Relaxed structures from a DFT study of an adlayer of CH on Si-terminated NiSi2(111)

They can include metastable forms and reference structures, such as a clean host or a free molecule. Learned potentials proposed many of the starting structures, and made any amorphous part.

A slab (CHNi36Si72), relaxed in rev-vdW-DF2 with the first 54 atoms held:
110
Lattice="11.5344 0 0 -5.7672 9.9891 0 0 0 27.5" pbc="T T F"
Si 0 2.22 6
Si 3.845 2.22 6
Si 7.69 2.22 6
Si -1.922 5.55 6
Si 1.922 5.55 6
Si 5.767 5.55 6
Si -3.845 8.879 6
Si 0 8.879 6
Si 3.845 8.879 6
Ni 1.922 1.11 6.785
Ni 5.767 1.11 6.785
Ni 9.612 1.11 6.785
Ni 0 4.44 6.785
Ni 3.845 4.44 6.785
Ni 7.69 4.44 6.785
Ni -1.922 7.769 6.785
Ni 1.922 7.769 6.785
Ni 5.767 7.769 6.785
Si 0 0 7.57
Si 3.845 0 7.57
Si 7.69 0 7.57
Si -1.922 3.33 7.57
Si 1.922 3.33 7.57
Si 5.767 3.33 7.57
Si -3.845 6.659 7.57
Si 0 6.659 7.57
Si 3.845 6.659 7.57
Si 1.922 1.11 9.139
Si 5.767 1.11 9.139
Si 9.612 1.11 9.139
Si 0 4.44 9.139
Si 3.845 4.44 9.139
Si 7.69 4.44 9.139
Si -1.922 7.769 9.139
Si 1.922 7.769 9.139
Si 5.767 7.769 9.139
Ni 0 0 9.924
Ni 3.845 0 9.924
Ni 7.69 0 9.924
Ni -1.922 3.33 9.924
Ni 1.922 3.33 9.924
Ni 5.767 3.33 9.924
Ni -3.845 6.659 9.924
Ni 0 6.659 9.924
Ni 3.845 6.659 9.924
Si 0 2.22 10.709
Si 3.845 2.22 10.709
Si 7.69 2.22 10.709
Si -1.922 5.55 10.709
Si 1.922 5.55 10.709
Si 5.767 5.55 10.709
Si -3.845 8.879 10.709
Si 0 8.879 10.709
Si 3.845 8.879 10.709
Si -1.89 3.313 12.267
Si 1.948 3.336 12.277
Si 5.783 3.318 12.274
Si -3.81 6.639 12.276
Si 0.046 6.623 12.277
Si 3.886 6.648 12.273
Si -5.734 9.976 12.277
Si -1.899 9.967 12.278
Si 1.952 9.956 12.273
Ni 3.848 2.213 13.039
Ni 7.721 2.201 13.032
Ni 0.031 8.829 13.038
Ni 0.029 2.213 13.066
Ni -1.884 5.519 13.067
Ni 5.803 5.533 13.059
Ni 1.99 5.551 13.121
Ni -3.82 8.854 13.061
Ni 3.883 8.864 13.057
Si 5.777 1.077 13.764
Si 1.952 1.093 13.857
Si 9.641 1.093 13.853
Si 0.055 4.433 13.876
Si 3.908 4.409 13.932
Si 7.725 4.413 13.858
Si -1.884 7.742 13.857
Si 5.792 7.742 13.873
Si 1.965 7.779 13.928
Si 3.864 2.211 15.434
Si 7.717 2.175 15.364
Si -3.79 8.848 15.434
Si 0.054 8.809 15.432
Si 0.027 2.215 15.453
Si -1.863 5.483 15.453
Si 5.837 5.536 15.451
Si 2.033 5.552 15.524
Si 3.92 8.854 15.453
Ni 5.71 1.017 15.987
Ni 1.933 1.092 16.157
Ni 9.626 1.098 16.156
Ni 0.097 4.433 16.179
Ni 7.738 4.363 16.161
Ni -1.879 7.694 16.156
Ni 5.844 7.752 16.171
Ni 3.981 4.388 16.267
Ni 1.998 7.819 16.265
Si -1.856 3.308 16.928
Si 2.007 3.303 16.918
Si -3.797 6.589 16.887
Si 3.928 6.647 16.948
Si 0.07 6.657 16.916
Si -1.934 9.922 16.864
Si -5.753 9.977 16.885
Si 7.64 0.239 17.111
Si 5.996 3.084 17.11
C 6.369 1.404 17.917
H 5.78 1.065 18.78

A slab (CHNi36Si72), relaxed in rev-vdW-DF2 with the first 54 atoms held:
110
Lattice="11.5344 0 0 -5.7672 9.9891 0 0 0 27.5" pbc="T T F"
Si 0 2.22 6
Si 3.845 2.22 6
Si 7.69 2.22 6
Si -1.922 5.55 6
Si 1.922 5.55 6
Si 5.767 5.55 6
Si -3.845 8.879 6
Si 0 8.879 6
Si 3.845 8.879 6
Ni 1.922 1.11 6.785
Ni 5.767 1.11 6.785
Ni 9.612 1.11 6.785
Ni 0 4.44 6.785
Ni 3.845 4.44 6.785
Ni 7.69 4.44 6.785
Ni -1.922 7.769 6.785
Ni 1.922 7.769 6.785
Ni 5.767 7.769 6.785
Si 0 0 7.57
Si 3.845 0 7.57
Si 7.69 0 7.57
Si -1.922 3.33 7.57
Si 1.922 3.33 7.57
Si 5.767 3.33 7.57
Si -3.845 6.659 7.57
Si 0 6.659 7.57
Si 3.845 6.659 7.57
Si 1.922 1.11 9.139
Si 5.767 1.11 9.139
Si 9.612 1.11 9.139
Si 0 4.44 9.139
Si 3.845 4.44 9.139
Si 7.69 4.44 9.139
Si -1.922 7.769 9.139
Si 1.922 7.769 9.139
Si 5.767 7.769 9.139
Ni 0 0 9.924
Ni 3.845 0 9.924
Ni 7.69 0 9.924
Ni -1.922 3.33 9.924
Ni 1.922 3.33 9.924
Ni 5.767 3.33 9.924
Ni -3.845 6.659 9.924
Ni 0 6.659 9.924
Ni 3.845 6.659 9.924
Si 0 2.22 10.709
Si 3.845 2.22 10.709
Si 7.69 2.22 10.709
Si -1.922 5.55 10.709
Si 1.922 5.55 10.709
Si 5.767 5.55 10.709
Si -3.845 8.879 10.709
Si 0 8.879 10.709
Si 3.845 8.879 10.709
Si -1.88 3.307 12.277
Si 1.954 3.311 12.285
Si 5.811 3.312 12.269
Si -3.806 6.639 12.266
Si 0.039 6.647 12.271
Si 3.865 6.644 12.276
Si -5.741 9.979 12.281
Si -1.878 9.978 12.271
Si 1.958 9.979 12.273
Ni 5.806 5.534 13.039
Ni -3.806 8.856 13.038
Ni 0.036 2.201 13.102
Ni 3.9 2.208 13.056
Ni 7.732 2.206 13.061
Ni -1.879 5.531 13.052
Ni 1.944 5.529 13.077
Ni 0.044 8.868 13.063
Ni 3.871 8.866 13.07
Si 1.99 1.079 13.835
Si 3.885 4.428 13.84
Si 7.728 4.421 13.846
Si -1.877 7.755 13.833
Si 5.802 7.75 13.828
Si 5.83 1.099 13.868
Si 9.642 1.095 13.891
Si 0.034 4.415 13.886
Si 1.954 7.749 13.873
Si 3.923 2.193 15.434
Si -1.853 5.536 15.412
Si 5.827 5.518 15.415
Si -3.781 8.849 15.401
Si 0.068 8.855 15.447
Si 0.105 2.149 15.477
Si 7.773 2.211 15.491
Si 1.962 5.503 15.467
Si 3.884 8.854 15.452
Ni 2.002 1.065 16.149
Ni 3.929 4.42 16.134
Ni 7.747 4.446 16.137
Ni -1.86 7.749 16.13
Ni 5.817 7.725 16.117
Ni 5.829 1.077 16.155
Ni 9.699 1.056 16.188
Ni 0.077 4.382 16.201
Ni 1.962 7.726 16.182
Si 2.072 3.296 16.91
Si 5.847 3.309 16.898
Si 0.006 6.602 16.949
Si 3.903 6.626 16.868
Si -3.801 6.677 16.851
Si -5.665 9.876 16.873
Si -1.846 9.956 16.866
Si 1.994 9.973 16.92
C -0.926 2.697 17.069
Si -2.001 4.098 17.567
H -0.311 2.343 17.917

A slab (C4H4Ni36Si72), relaxed in rev-vdW-DF2 with the first 54 atoms held:
116
Lattice="11.5344 0 0 -5.7672 9.9891 0 0 0 27.5" pbc="T T F"
Si 0 2.22 6
Si 3.845 2.22 6
Si 7.69 2.22 6
Si -1.922 5.55 6
Si 1.922 5.55 6
Si 5.767 5.55 6
Si -3.845 8.879 6
Si 0 8.879 6
Si 3.845 8.879 6
Ni 1.922 1.11 6.785
Ni 5.767 1.11 6.785
Ni 9.612 1.11 6.785
Ni 0 4.44 6.785
Ni 3.845 4.44 6.785
Ni 7.69 4.44 6.785
Ni -1.922 7.769 6.785
Ni 1.922 7.769 6.785
Ni 5.767 7.769 6.785
Si 0 0 7.57
Si 3.845 0 7.57
Si 7.69 0 7.57
Si -1.922 3.33 7.57
Si 1.922 3.33 7.57
Si 5.767 3.33 7.57
Si -3.845 6.659 7.57
Si 0 6.659 7.57
Si 3.845 6.659 7.57
Si 1.922 1.11 9.139
Si 5.767 1.11 9.139
Si 9.612 1.11 9.139
Si 0 4.44 9.139
Si 3.845 4.44 9.139
Si 7.69 4.44 9.139
Si -1.922 7.769 9.139
Si 1.922 7.769 9.139
Si 5.767 7.769 9.139
Ni 0 0 9.924
Ni 3.845 0 9.924
Ni 7.69 0 9.924
Ni -1.922 3.33 9.924
Ni 1.922 3.33 9.924
Ni 5.767 3.33 9.924
Ni -3.845 6.659 9.924
Ni 0 6.659 9.924
Ni 3.845 6.659 9.924
Si 0 2.22 10.709
Si 3.845 2.22 10.709
Si 7.69 2.22 10.709
Si -1.922 5.55 10.709
Si 1.922 5.55 10.709
Si 5.767 5.55 10.709
Si -3.845 8.879 10.709
Si 0 8.879 10.709
Si 3.845 8.879 10.709
Si -1.888 3.309 12.259
Si 1.936 3.34 12.293
Si 5.787 3.294 12.275
Si -3.829 6.646 12.267
Si 3.872 6.628 12.277
Si 0.064 6.663 12.291
Si -1.901 9.981 12.287
Si 1.986 9.951 12.277
Si 5.771 9.959 12.272
Ni 7.744 2.188 13.031
Ni -1.883 5.544 13.017
Ni 5.794 5.513 13.027
Ni -3.852 8.86 13.04
Ni 0.061 8.893 13.04
Ni 0.014 2.193 13.055
Ni 3.843 2.222 13.05
Ni 3.889 8.807 13.114
Ni 1.966 5.561 13.151
Si 5.788 1.118 13.85
Si 7.746 4.408 13.821
Si -1.878 7.789 13.766
Si 9.645 1.035 13.879
Si 1.936 1.085 13.853
Si 0.019 4.416 13.851
Si 3.876 4.429 13.946
Si 5.813 7.689 13.977
Si 1.944 7.779 14.033
Si -1.88 5.527 15.344
Si -0.033 2.2 15.428
Si 3.812 2.208 15.434
Si 7.781 2.151 15.358
Si 5.854 5.4 15.357
Si -3.854 8.832 15.421
Si 0.098 8.914 15.461
Si 1.946 5.557 15.578
Si 3.933 8.711 15.581
Ni -1.876 7.88 15.983
Ni 1.851 1.05 16.142
Ni 5.748 1.173 16.116
Ni 7.804 4.35 16.129
Ni 9.649 1.006 16.177
Ni 0.012 4.451 16.158
Ni 3.8 4.34 16.254
Ni 5.97 7.567 16.342
Ni 1.884 7.781 16.403
Si 3.827 0.053 16.831
Si 1.843 3.225 16.9
Si 9.663 3.239 16.944
Si 5.781 9.852 16.934
Si 7.665 0.173 17.144
Si -3.485 6.519 17.105
Si -0.254 6.619 17.07
C 2.908 6.178 17.217
Si 6.339 3.193 17.459
Si 4.742 6.076 17.514
C -1.879 7.103 17.909
C 6.556 1.429 18.024
C 4.944 4.277 18.039
H 2.331 5.745 18.053
H -1.89 7.775 18.776
H 5.949 1.087 18.873
H 4.341 3.938 18.895

A slab (C4H4Ni36Si72), relaxed in rev-vdW-DF2 with the first 54 atoms held:
116
Lattice="11.5344 0 0 -5.7672 9.9891 0 0 0 27.5" pbc="T T F"
Si 0 2.22 6
Si 3.845 2.22 6
Si 7.69 2.22 6
Si -1.922 5.55 6
Si 1.922 5.55 6
Si 5.767 5.55 6
Si -3.845 8.879 6
Si 0 8.879 6
Si 3.845 8.879 6
Ni 1.922 1.11 6.785
Ni 5.767 1.11 6.785
Ni 9.612 1.11 6.785
Ni 0 4.44 6.785
Ni 3.845 4.44 6.785
Ni 7.69 4.44 6.785
Ni -1.922 7.769 6.785
Ni 1.922 7.769 6.785
Ni 5.767 7.769 6.785
Si 0 0 7.57
Si 3.845 0 7.57
Si 7.69 0 7.57
Si -1.922 3.33 7.57
Si 1.922 3.33 7.57
Si 5.767 3.33 7.57
Si -3.845 6.659 7.57
Si 0 6.659 7.57
Si 3.845 6.659 7.57
Si 1.922 1.11 9.139
Si 5.767 1.11 9.139
Si 9.612 1.11 9.139
Si 0 4.44 9.139
Si 3.845 4.44 9.139
Si 7.69 4.44 9.139
Si -1.922 7.769 9.139
Si 1.922 7.769 9.139
Si 5.767 7.769 9.139
Ni 0 0 9.924
Ni 3.845 0 9.924
Ni 7.69 0 9.924
Ni -1.922 3.33 9.924
Ni 1.922 3.33 9.924
Ni 5.767 3.33 9.924
Ni -3.845 6.659 9.924
Ni 0 6.659 9.924
Ni 3.845 6.659 9.924
Si 0 2.22 10.709
Si 3.845 2.22 10.709
Si 7.69 2.22 10.709
Si -1.922 5.55 10.709
Si 1.922 5.55 10.709
Si 5.767 5.55 10.709
Si -3.845 8.879 10.709
Si 0 8.879 10.709
Si 3.845 8.879 10.709
Si -1.897 3.334 12.27
Si 5.785 3.301 12.262
Si 1.928 3.354 12.286
Si -3.799 6.622 12.266
Si 3.873 6.645 12.277
Si 0.063 6.66 12.294
Si -5.745 9.966 12.28
Si -1.897 9.959 12.278
Si 1.965 9.963 12.276
Ni -0.001 2.215 13.03
Ni 3.841 2.211 13.013
Ni 7.715 2.199 13.038
Ni 5.803 5.513 13.023
Ni -3.82 8.815 13.037
Ni -1.851 5.558 13.096
Ni 3.881 8.846 13.061
Ni 0.047 8.878 13.069
Ni 1.977 5.569 13.154
Si 1.917 1.07 13.757
Si 7.758 4.422 13.833
Si 5.767 1.116 13.856
Si 9.64 1.069 13.861
Si 0.054 4.414 13.927
Si 3.881 4.414 13.916
Si 5.796 7.713 13.893
Si -1.866 7.787 13.924
Si 1.955 7.794 13.995
Si 3.795 2.201 15.34
Si 5.865 5.423 15.334
Si -0.026 2.244 15.422
Si 7.725 2.192 15.362
Si -3.825 8.792 15.417
Si -1.832 5.549 15.488
Si 3.917 8.794 15.485
Si 0.09 8.919 15.488
Si 1.944 5.64 15.57
Ni 1.774 0.987 15.968
Ni 9.608 1.098 16.15
Ni 5.68 1.181 16.125
Ni 3.823 4.326 16.215
Ni 7.79 4.38 16.15
Ni 5.872 7.619 16.211
Ni -1.868 7.858 16.249
Ni 0.104 4.442 16.269
Ni 1.956 7.868 16.336
Si -1.842 3.289 16.946
Si -3.718 6.612 16.928
Si 5.703 9.876 16.869
Si 3.728 0.241 17.03
Si -0.01 6.714 16.964
Si 7.658 0.219 17.113
Si 2.05 3.036 17.058
C 2.917 6.221 17.179
Si 6.31 3.189 17.451
Si 4.741 6.094 17.463
C 2.475 1.383 17.89
C 6.523 1.426 18.017
C 4.935 4.304 18.018
H 2.337 5.786 18.012
H 1.901 1.028 18.756
H 5.948 1.083 18.888
H 4.345 3.992 18.892

A slab (C4H4Ni36Si72), relaxed in rev-vdW-DF2 with the first 54 atoms held:
116
Lattice="11.5344 0 0 -5.7672 9.9891 0 0 0 27.5" pbc="T T F"
Si 0 2.22 6
Si 3.845 2.22 6
Si 7.69 2.22 6
Si -1.922 5.55 6
Si 1.922 5.55 6
Si 5.767 5.55 6
Si -3.845 8.879 6
Si 0 8.879 6
Si 3.845 8.879 6
Ni 1.922 1.11 6.785
Ni 5.767 1.11 6.785
Ni 9.612 1.11 6.785
Ni 0 4.44 6.785
Ni 3.845 4.44 6.785
Ni 7.69 4.44 6.785
Ni -1.922 7.769 6.785
Ni 1.922 7.769 6.785
Ni 5.767 7.769 6.785
Si 0 0 7.57
Si 3.845 0 7.57
Si 7.69 0 7.57
Si -1.922 3.33 7.57
Si 1.922 3.33 7.57
Si 5.767 3.33 7.57
Si -3.845 6.659 7.57
Si 0 6.659 7.57
Si 3.845 6.659 7.57
Si 1.922 1.11 9.139
Si 5.767 1.11 9.139
Si 9.612 1.11 9.139
Si 0 4.44 9.139
Si 3.845 4.44 9.139
Si 7.69 4.44 9.139
Si -1.922 7.769 9.139
Si 1.922 7.769 9.139
Si 5.767 7.769 9.139
Ni 0 0 9.924
Ni 3.845 0 9.924
Ni 7.69 0 9.924
Ni -1.922 3.33 9.924
Ni 1.922 3.33 9.924
Ni 5.767 3.33 9.924
Ni -3.845 6.659 9.924
Ni 0 6.659 9.924
Ni 3.845 6.659 9.924
Si 0 2.22 10.709
Si 3.845 2.22 10.709
Si 7.69 2.22 10.709
Si -1.922 5.55 10.709
Si 1.922 5.55 10.709
Si 5.767 5.55 10.709
Si -3.845 8.879 10.709
Si 0 8.879 10.709
Si 3.845 8.879 10.709
Si -1.891 3.293 12.265
Si 5.781 3.29 12.277
Si 1.944 3.353 12.293
Si -3.832 6.646 12.263
Si 0.043 6.651 12.285
Si 3.87 6.667 12.282
Si 1.977 9.931 12.284
Si -5.73 9.974 12.266
Si -1.896 9.973 12.287
Ni 0.032 2.201 13.048
Ni 7.729 2.154 13.015
Ni -1.901 5.53 13.026
Ni 5.776 5.523 13.005
Ni 3.844 2.215 13.051
Ni 1.966 5.584 13.129
Ni -3.823 8.849 13.053
Ni 0.039 8.861 13.066
Ni 3.928 8.861 13.121
Si 0.033 4.426 13.841
Si 7.707 4.385 13.773
Si 1.942 1.085 13.865
Si 5.772 1.096 13.851
Si 9.666 1.085 13.936
Si 3.859 4.43 13.916
Si -1.884 7.755 13.851
Si 5.829 7.706 13.983
Si 1.982 7.814 13.987
Si 7.74 2.105 15.34
Si -1.903 5.49 15.345
Si 5.816 5.457 15.322
Si 0.037 2.221 15.43
Si -3.815 8.853 15.428
Si 3.82 2.232 15.45
Si 0.051 8.846 15.482
Si 1.9 5.653 15.554
Si 3.995 8.818 15.588
Ni 7.641 4.271 16.022
Ni 5.68 1.097 16.111
Ni 0.025 4.476 16.14
Ni -1.91 7.702 16.139
Ni 1.909 1.055 16.151
Ni 3.75 4.409 16.203
Ni 9.677 1.186 16.267
Ni 1.986 7.887 16.313
Ni 6.012 7.583 16.353
Si 1.855 3.236 16.918
Si -1.954 9.92 16.875
Si -0.033 6.692 17.006
Si 5.804 9.917 16.979
Si 7.683 0.234 17.122
Si -1.897 3.543 17.088
Si -3.544 6.371 17.109
C 2.915 6.25 17.172
Si 6.174 3.125 17.338
Si 4.737 6.094 17.492
C 8.354 4.689 17.908
C 6.531 1.425 18.013
C 4.874 4.28 17.985
H 2.326 5.84 18.013
H 4.272 3.951 18.846
H 7.851 4.395 18.84
H 5.959 1.08 18.886

A slab (C4H4Ni36Si72), relaxed in rev-vdW-DF2 with the first 54 atoms held:
116
Lattice="11.5344 0 0 -5.7672 9.9891 0 0 0 27.5" pbc="T T F"
Si 0 2.22 6
Si 3.845 2.22 6
Si 7.69 2.22 6
Si -1.922 5.55 6
Si 1.922 5.55 6
Si 5.767 5.55 6
Si -3.845 8.879 6
Si 0 8.879 6
Si 3.845 8.879 6
Ni 1.922 1.11 6.785
Ni 5.767 1.11 6.785
Ni 9.612 1.11 6.785
Ni 0 4.44 6.785
Ni 3.845 4.44 6.785
Ni 7.69 4.44 6.785
Ni -1.922 7.769 6.785
Ni 1.922 7.769 6.785
Ni 5.767 7.769 6.785
Si 0 0 7.57
Si 3.845 0 7.57
Si 7.69 0 7.57
Si -1.922 3.33 7.57
Si 1.922 3.33 7.57
Si 5.767 3.33 7.57
Si -3.845 6.659 7.57
Si 0 6.659 7.57
Si 3.845 6.659 7.57
Si 1.922 1.11 9.139
Si 5.767 1.11 9.139
Si 9.612 1.11 9.139
Si 0 4.44 9.139
Si 3.845 4.44 9.139
Si 7.69 4.44 9.139
Si -1.922 7.769 9.139
Si 1.922 7.769 9.139
Si 5.767 7.769 9.139
Ni 0 0 9.924
Ni 3.845 0 9.924
Ni 7.69 0 9.924
Ni -1.922 3.33 9.924
Ni 1.922 3.33 9.924
Ni 5.767 3.33 9.924
Ni -3.845 6.659 9.924
Ni 0 6.659 9.924
Ni 3.845 6.659 9.924
Si 0 2.22 10.709
Si 3.845 2.22 10.709
Si 7.69 2.22 10.709
Si -1.922 5.55 10.709
Si 1.922 5.55 10.709
Si 5.767 5.55 10.709
Si -3.845 8.879 10.709
Si 0 8.879 10.709
Si 3.845 8.879 10.709
Si 3.882 0 12.285
Si -1.897 3.293 12.258
Si 1.946 3.349 12.297
Si 5.789 3.308 12.274
Si 0.068 6.614 12.297
Si 3.868 6.633 12.279
Si -3.816 6.651 12.269
Si 1.943 9.93 12.279
Si 5.767 9.973 12.271
Ni 7.725 2.165 13.04
Ni -1.89 5.51 13.016
Ni 5.8 5.529 13.03
Ni -3.828 8.89 12.997
Ni 0.012 2.199 13.056
Ni 3.858 2.245 13.071
Ni 0.028 8.817 13.056
Ni 3.859 8.835 13.079
Ni 2 5.551 13.191
Si 1.947 1.105 13.838
Si 5.775 1.062 13.8
Si 7.741 4.384 13.825
Si -1.92 7.743 13.817
Si 9.636 1.053 13.884
Si 0.038 4.426 13.87
Si 5.806 7.754 13.866
Si 3.921 4.444 14.028
Si 1.943 7.761 14.052
Si -1.849 5.478 15.349
Si 5.925 5.514 15.346
Si -3.829 8.933 15.347
Si -0.024 2.242 15.431
Si 7.707 2.167 15.378
Si 3.865 2.234 15.465
Si -0.001 8.781 15.481
Si 3.852 8.802 15.521
Si 2.077 5.53 15.693
Ni 5.695 1.006 16.03
Ni 1.894 1.14 16.127
Ni 7.798 4.37 16.139
Ni -2.04 7.745 16.071
Ni 5.879 7.821 16.132
Ni 9.594 1.081 16.177
Ni 0.097 4.459 16.192
Ni 4.042 4.347 16.403
Ni 1.844 7.77 16.417
Si -0.001 0.028 16.856
Si -2.007 9.959 16.851
Si -1.846 3.306 16.959
Si 1.961 3.267 16.96
Si -0.281 6.592 17.1
Si 7.615 0.192 17.153
Si 6.044 3.091 17.172
C 2.998 6.203 17.321
Si -3.545 6.258 17.438
Si 4.823 6.302 17.37
C 6.393 1.401 17.951
C -1.91 6.976 17.989
C 6.373 6.979 18.064
H 2.493 5.851 18.232
H 5.791 1.073 18.81
H -1.901 7.681 18.831
H 6.368 7.657 18.925

A slab (C6H6Ni36Si72), relaxed in rev-vdW-DF2 with the first 54 atoms held:
120
Lattice="11.5344 0 0 -5.7672 9.9891 0 0 0 27.5" pbc="T T F"
Si 0 2.22 6
Si 3.845 2.22 6
Si 7.69 2.22 6
Si -1.922 5.55 6
Si 1.922 5.55 6
Si 5.767 5.55 6
Si -3.845 8.879 6
Si 0 8.879 6
Si 3.845 8.879 6
Ni 1.922 1.11 6.785
Ni 5.767 1.11 6.785
Ni 9.612 1.11 6.785
Ni 0 4.44 6.785
Ni 3.845 4.44 6.785
Ni 7.69 4.44 6.785
Ni -1.922 7.769 6.785
Ni 1.922 7.769 6.785
Ni 5.767 7.769 6.785
Si 0 0 7.57
Si 3.845 0 7.57
Si 7.69 0 7.57
Si -1.922 3.33 7.57
Si 1.922 3.33 7.57
Si 5.767 3.33 7.57
Si -3.845 6.659 7.57
Si 0 6.659 7.57
Si 3.845 6.659 7.57
Si 1.922 1.11 9.139
Si 5.767 1.11 9.139
Si 9.612 1.11 9.139
Si 0 4.44 9.139
Si 3.845 4.44 9.139
Si 7.69 4.44 9.139
Si -1.922 7.769 9.139
Si 1.922 7.769 9.139
Si 5.767 7.769 9.139
Ni 0 0 9.924
Ni 3.845 0 9.924
Ni 7.69 0 9.924
Ni -1.922 3.33 9.924
Ni 1.922 3.33 9.924
Ni 5.767 3.33 9.924
Ni -3.845 6.659 9.924
Ni 0 6.659 9.924
Ni 3.845 6.659 9.924
Si 0 2.22 10.709
Si 3.845 2.22 10.709
Si 7.69 2.22 10.709
Si -1.922 5.55 10.709
Si 1.922 5.55 10.709
Si 5.767 5.55 10.709
Si -3.845 8.879 10.709
Si 0 8.879 10.709
Si 3.845 8.879 10.709
Si 0.041 0.016 12.304
Si -1.878 3.313 12.302
Si 1.933 3.291 12.279
Si 5.778 3.313 12.28
Si -0.005 6.622 12.269
Si -3.829 6.667 12.286
Si 3.86 6.655 12.272
Si -1.913 9.958 12.272
Si 1.96 9.987 12.274
Ni 3.856 2.176 13.038
Ni 7.712 2.224 13.044
Ni 1.934 5.516 13.001
Ni 5.774 5.543 13.033
Ni 0.032 8.848 12.987
Ni 3.882 8.874 13.046
Ni -1.931 5.532 13.077
Ni -3.814 8.887 13.115
Ni 0.048 2.224 13.168
Si 5.785 1.065 13.818
Si 3.851 4.39 13.845
Si 1.942 7.743 13.805
Si 9.638 1.115 13.89
Si 0 4.45 13.949
Si 7.683 4.432 13.902
Si -1.891 7.76 13.92
Si 5.807 7.767 13.884
Si 1.952 1.109 14.032
Si 1.962 5.521 15.319
Si 0.047 8.781 15.319
Si 3.895 2.12 15.419
Si 7.721 2.214 15.417
Si 5.752 5.573 15.386
Si 3.901 8.938 15.41
Si -1.982 5.514 15.477
Si -3.801 8.898 15.554
Si 0.11 2.237 15.675
Ni 2.026 7.696 16.044
Ni 5.894 0.948 16.051
Ni 3.932 4.321 16.088
Ni 9.671 1.133 16.224
Ni 7.55 4.393 16.23
Ni -0.085 4.509 16.247
Ni -1.878 7.7 16.2
Ni 5.75 7.751 16.204
Ni 2.037 1.103 16.409
Si 3.836 6.58 16.887
Si 7.676 6.62 16.929
Si 1.985 9.917 16.903
Si 5.676 3.134 16.994
Si 9.465 3.33 16.97
Si 5.785 9.916 16.995
C 1.082 2.876 17.295
Si 4.081 0.369 17.505
Si 1.684 4.593 17.762
Si 0.108 7.519 17.85
C 3.438 5.12 17.945
C 5.417 1.589 17.992
C 1.711 8.434 17.967
C -1.467 8.539 18.026
H 0.404 2.5 18.086
C 0.182 5.654 18.096
H 2.437 8.138 18.737
H 6.104 1.325 18.808
H 4.019 4.826 18.827
H -0.586 5.256 18.778
H -2.19 8.195 18.782

A slab (C6H6Ni36Si72), relaxed in rev-vdW-DF2 with the first 54 atoms held:
120
Lattice="11.5344 0 0 -5.7672 9.9891 0 0 0 27.5" pbc="T T F"
Si 0 2.22 6
Si 3.845 2.22 6
Si 7.69 2.22 6
Si -1.922 5.55 6
Si 1.922 5.55 6
Si 5.767 5.55 6
Si -3.845 8.879 6
Si 0 8.879 6
Si 3.845 8.879 6
Ni 1.922 1.11 6.785
Ni 5.767 1.11 6.785
Ni 9.612 1.11 6.785
Ni 0 4.44 6.785
Ni 3.845 4.44 6.785
Ni 7.69 4.44 6.785
Ni -1.922 7.769 6.785
Ni 1.922 7.769 6.785
Ni 5.767 7.769 6.785
Si 0 0 7.57
Si 3.845 0 7.57
Si 7.69 0 7.57
Si -1.922 3.33 7.57
Si 1.922 3.33 7.57
Si 5.767 3.33 7.57
Si -3.845 6.659 7.57
Si 0 6.659 7.57
Si 3.845 6.659 7.57
Si 1.922 1.11 9.139
Si 5.767 1.11 9.139
Si 9.612 1.11 9.139
Si 0 4.44 9.139
Si 3.845 4.44 9.139
Si 7.69 4.44 9.139
Si -1.922 7.769 9.139
Si 1.922 7.769 9.139
Si 5.767 7.769 9.139
Ni 0 0 9.924
Ni 3.845 0 9.924
Ni 7.69 0 9.924
Ni -1.922 3.33 9.924
Ni 1.922 3.33 9.924
Ni 5.767 3.33 9.924
Ni -3.845 6.659 9.924
Ni 0 6.659 9.924
Ni 3.845 6.659 9.924
Si 0 2.22 10.709
Si 3.845 2.22 10.709
Si 7.69 2.22 10.709
Si -1.922 5.55 10.709
Si 1.922 5.55 10.709
Si 5.767 5.55 10.709
Si -3.845 8.879 10.709
Si 0 8.879 10.709
Si 3.845 8.879 10.709
Si -1.886 3.324 12.259
Si 1.942 3.337 12.299
Si 5.784 3.302 12.268
Si 3.854 6.63 12.286
Si -3.825 6.654 12.266
Si 0.069 6.654 12.295
Si -1.894 9.98 12.284
Si 1.95 9.961 12.276
Si 5.755 9.964 12.28
Ni 7.742 2.205 13.031
Ni 5.791 5.521 13.011
Ni -1.88 5.551 13.016
Ni -3.846 8.874 13.016
Ni 0.01 2.198 13.052
Ni 3.861 2.22 13.061
Ni 3.842 8.831 13.087
Ni 0.049 8.87 13.075
Ni 1.968 5.539 13.165
Si 1.947 1.095 13.85
Si 7.73 4.429 13.832
Si -1.902 7.784 13.82
Si 5.8 1.106 13.863
Si 9.627 1.054 13.876
Si 0.027 4.425 13.891
Si 5.778 7.733 13.898
Si 3.891 4.431 13.975
Si 1.934 7.741 14.051
Si 5.841 5.507 15.342
Si -1.846 5.55 15.331
Si -0.003 2.203 15.411
Si 3.86 2.213 15.448
Si 7.735 2.221 15.355
Si -3.865 8.895 15.374
Si 3.848 8.791 15.543
Si 0.065 8.853 15.493
Si 2.013 5.546 15.671
Ni 1.886 1.095 16.142
Ni 5.792 1.128 16.128
Ni 7.783 4.485 16.108
Ni -1.966 7.856 16.078
Ni 9.597 1.092 16.17
Ni -0.002 4.433 16.23
Ni 5.827 7.777 16.16
Ni 3.863 4.328 16.283
Ni 1.89 7.742 16.437
Si 3.818 0.071 16.855
Si 1.852 3.24 16.939
Si 5.735 9.979 16.892
Si 9.631 3.243 17.012
Si 7.72 0.062 17.141
Si -0.264 6.593 17.112
C 3.08 6.174 17.312
Si -3.555 6.414 17.321
Si 4.903 5.869 17.725
Si 6.524 3.018 17.83
C 8.182 3.837 18.026
C -1.899 7.004 17.97
C 6.347 6.996 18
C 6.512 1.167 18.054
C 4.989 4.04 18.079
H 2.465 5.772 18.141
H 5.86 0.731 18.823
H 4.279 3.618 18.808
H -1.894 7.69 18.828
H 6.345 7.695 18.848
H 8.342 4.517 18.875
